Relaxed structures: Im-3m Fe(110) on R-3c TeO3(12-32)

10 cells of Fe(110) on 1 of TeO3(12-32), with [1-1-2] along [2-201]; the film is strained by +4.0% and −3.5% in the plane and −0.3% along its normal. The learned potential PET-MAD placed the film on the substrate, for up to three pairs of terminations. DFT then relaxed up to 6 Å on each side of the interface, with the rest of the substrate held and the rest of the film rigid, and the same atoms of each slab alone.

The strained slab of Im-3m Fe(110) alone (Fe60), relaxed in r2SCAN+rVV10:
60
Lattice="7.1196 0 0 2.9277 8.1217 0 0 0 24" pbc="T T F"
Fe 3.782 0.337 6.96
Fe 6.211 1.149 6.96
Fe 1.52 1.961 6.96
Fe 3.948 2.773 6.96
Fe 6.377 3.586 6.96
Fe 1.686 4.398 6.96
Fe 4.115 5.21 6.96
Fe 6.543 6.022 6.96
Fe 8.972 6.834 6.96
Fe 4.281 7.646 6.96
Fe 0.222 0.337 8.962
Fe 2.651 1.149 8.962
Fe 5.08 1.961 8.962
Fe 7.508 2.773 8.962
Fe 2.817 3.586 8.962
Fe 5.246 4.398 8.962
Fe 7.675 5.21 8.962
Fe 2.984 6.022 8.962
Fe 5.412 6.834 8.962
Fe 7.841 7.646 8.962
Fe 3.782 0.337 10.988
Fe 6.211 1.149 10.988
Fe 1.52 1.961 10.988
Fe 3.948 2.773 10.988
Fe 6.377 3.586 10.988
Fe 1.686 4.398 10.988
Fe 4.115 5.21 10.988
Fe 6.543 6.022 10.988
Fe 8.972 6.834 10.988
Fe 4.281 7.646 10.988
Fe 0.222 0.337 13.007
Fe 2.651 1.149 13.007
Fe 5.08 1.961 13.007
Fe 7.508 2.773 13.007
Fe 2.817 3.586 13.007
Fe 5.246 4.398 13.007
Fe 7.675 5.21 13.007
Fe 2.984 6.022 13.007
Fe 5.412 6.834 13.007
Fe 7.841 7.646 13.007
Fe 3.782 0.337 15.02
Fe 6.211 1.149 15.02
Fe 1.52 1.961 15.02
Fe 3.948 2.773 15.02
Fe 6.377 3.586 15.02
Fe 1.686 4.398 15.02
Fe 4.115 5.21 15.02
Fe 6.543 6.022 15.02
Fe 8.972 6.834 15.02
Fe 4.281 7.646 15.02
Fe 0.222 0.337 17.034
Fe 2.651 1.149 17.034
Fe 5.08 1.961 17.034
Fe 7.508 2.773 17.034
Fe 2.817 3.586 17.034
Fe 5.246 4.398 17.034
Fe 7.675 5.21 17.034
Fe 2.984 6.022 17.034
Fe 5.412 6.834 17.034
Fe 7.841 7.646 17.034
